Relaxed structures from a DFT study of one Ca atom on free-standing monolayer GaSe with one Se vacancy in the upper face

They can include metastable forms and reference structures, such as a clean host or a free molecule. Learned potentials proposed many of the starting structures, and made any amorphous part.

A slab (CaGa32Se31), relaxed in r2SCAN+rVV10:
64
Lattice="15.0029 0 0 -7.5014 12.9929 0 0 0 19" pbc="T T F"
Se 14.78 0.342 6.479
Se 5.264 9.441 6.777
Se 3.527 12.925 6.821
Se -1.98 3.502 7.006
Se 1.577 9.636 7.071
Se 9.323 3.237 7.184
Se 3.623 6.288 7.165
Se 7.538 6.445 7.23
Se 1.833 3.127 7.325
Se 5.551 3.163 7.331
Se -0.109 6.477 7.266
Se 11.144 6.599 7.267
Se -0.187 12.951 7.279
Se -2.118 9.738 7.417
Se -3.91 12.889 7.41
Ga 12.929 1.23 7.838
Ga 3.541 10.7 7.945
Ga 1.431 0.856 8.232
Ga 9.329 1.011 8.232
Ga 5.513 7.479 8.177
Ga 11.189 4.381 8.327
Ga 1.825 7.51 8.312
Se 9.033 9.832 8.286
Ca 6.597 11.347 8.281
Ga -0.046 4.28 8.356
Ga 7.464 4.279 8.393
Ga -0.13 10.776 8.404
Ga 5.476 1.024 8.521
Ga 3.666 4.233 8.48
Ga -1.961 7.548 8.493
Ga 9.311 7.423 8.627
Ga -3.786 10.902 8.789
Ga 13.223 1.025 10.286
Ga 0.463 0.086 10.39
Ga 3.815 10.831 10.391
Ga 5.715 7.505 10.599
Ga 9.49 1.019 10.655
Ga 1.953 7.54 10.738
Ga 8.256 10.696 10.651
Ga 0.071 4.241 10.8
Ga 7.563 4.284 10.824
Ga 11.337 4.258 10.758
Ga 0.109 10.767 10.82
Ga 3.85 4.341 10.9
Ga -1.827 7.503 10.922
Ga 5.699 1.045 10.961
Ga 9.509 7.368 11.043
Ga -3.529 10.828 11.221
Se 5.952 9.851 11.269
Se 3.957 12.92 11.623
Ga 2.102 1.064 11.696
Se 13.195 3.02 11.761
Se 2.112 9.743 11.808
Se 9.466 3.151 11.89
Se 3.865 6.573 11.927
Se 0.174 12.952 11.934
Se 0.107 6.429 11.951
Se 7.467 6.44 12.01
Se 5.717 3.237 12.055
Se -3.601 6.298 12.139
Se 1.974 3.412 12.213
Se -1.628 9.638 12.159
Se -5.395 9.55 12.253
Se -3.411 12.95 12.521
